Relaxed structures: Zn0.5Cd0.5Se/CdS on Zn0.75Cd0.25Se(001)

Each layer is strained to the substrate's lattice, and an alloy is one quasirandom cell.

Bulk CdS, strained in its (001) plane (CdS), relaxed in r2SCAN+rVV10:
{"group": "I-4m2", "cell": {"a": 4.076, "c": 6.011}, "sites": [["Cd", "2a", 0, 0, 0], ["S", "2d", 0, 0.5, 0.75]]}

A superlattice of the two layers (36 Cd, 24 S, 24 Se and 12 Zn atoms), relaxed in r2SCAN:
96
Lattice="8.1515 0 0 0 8.1515 0 0 0 36.0879" pbc="T T T"
Zn 0.026 0.022 0.791
Cd 4.047 0.012 0.839
Cd 0.027 4.066 0.812
Cd 4.045 4.057 0.83
Se 6.237 0.094 2.277
Se 6.117 3.979 2.417
Se 1.91 8.149 2.373
Se 2.031 4.084 2.509
Zn 2.001 2.001 3.805
Zn 6.162 1.991 3.81
Zn 1.993 6.158 3.82
Cd 6.161 6.159 3.864
Se 4.077 1.921 5.123
Se 0.009 2.033 5.254
Se 3.95 6.222 5.269
Se 0.132 6.106 5.4
Zn 0.036 0.038 6.695
Zn 4.032 0.046 6.684
Zn 0.042 4.024 6.709
Cd 4.027 4.022 6.705
Se 6.11 0.008 7.993
Se 2.034 0.119 8.126
Se 6.228 4.078 8.135
Se 1.915 3.958 8.272
Zn 1.994 1.986 9.706
Cd 6.168 1.991 9.721
Cd 1.992 6.164 9.701
Cd 6.174 6.172 9.711
Se 3.961 2.023 11.134
Se 0.128 1.903 11.291
Se 4.08 6.11 11.275
Se 0.01 6.243 11.432
Cd 0.046 4.03 12.834
Cd 4.008 4.017 12.838
Zn 0.054 0.045 12.894
Cd 4.026 0.04 12.858
Se 6.214 0.134 14.31
Se 6.104 3.95 14.401
Se 1.944 0.006 14.467
Se 2.029 4.077 14.559
Cd 6.126 6.144 15.825
Zn 2.019 2.018 15.891
Zn 6.134 2.016 15.868
Zn 2.011 6.14 15.889
Se 4.084 2.008 17.228
Se 8.143 2.032 17.274
Se 3.976 6.138 17.327
Se 0.087 6.12 17.372
Cd 4.059 4.044 18.905
Cd 0.011 0.031 18.978
Cd 4.059 0.029 18.961
Cd 0.01 4.045 18.964
S 6.095 4.07 20.428
S 2.04 0.021 20.485
S 6.106 0.007 20.452
S 2.051 4.056 20.461
Cd 2.039 6.107 21.948
Cd 6.109 6.107 21.941
Cd 2.041 2.047 21.996
Cd 6.109 2.046 21.956
S 8.148 6.113 23.449
S 4.086 2.039 23.476
S 8.139 2.04 23.47
S 4.077 6.114 23.453
Cd 4.077 4.084 24.964
Cd 8.15 4.083 24.964
Cd 4.077 8.145 24.965
Cd 8.15 8.146 24.964
S 2.039 0 26.469
S 6.112 -0.001 26.471
S 2.039 4.077 26.462
S 6.113 4.077 26.464
Cd 2.046 2.042 27.97
Cd 6.107 2.042 27.968
Cd 2.047 6.111 27.97
Cd 6.107 6.111 27.968
S -0.001 2.045 29.461
S 4.078 2.056 29.487
S 4.079 6.098 29.482
S 8.151 6.106 29.456
Cd 8.145 8.149 30.943
Cd 4.086 4.08 31.022
Cd 8.146 4.079 30.967
Cd 4.085 8.15 30.962
S 2.031 8.138 32.436
S 2.016 4.091 32.491
S 6.141 4.081 32.515
S 6.123 8.147 32.461
Cd 2.013 2.016 33.935
Cd 6.151 2.015 33.988
Cd 2.008 6.139 33.986
Cd 6.149 6.138 34.001
S 4.061 2.036 35.407
S 4.072 6.11 35.444
S 0.03 1.926 35.515
S 0.01 6.235 35.556
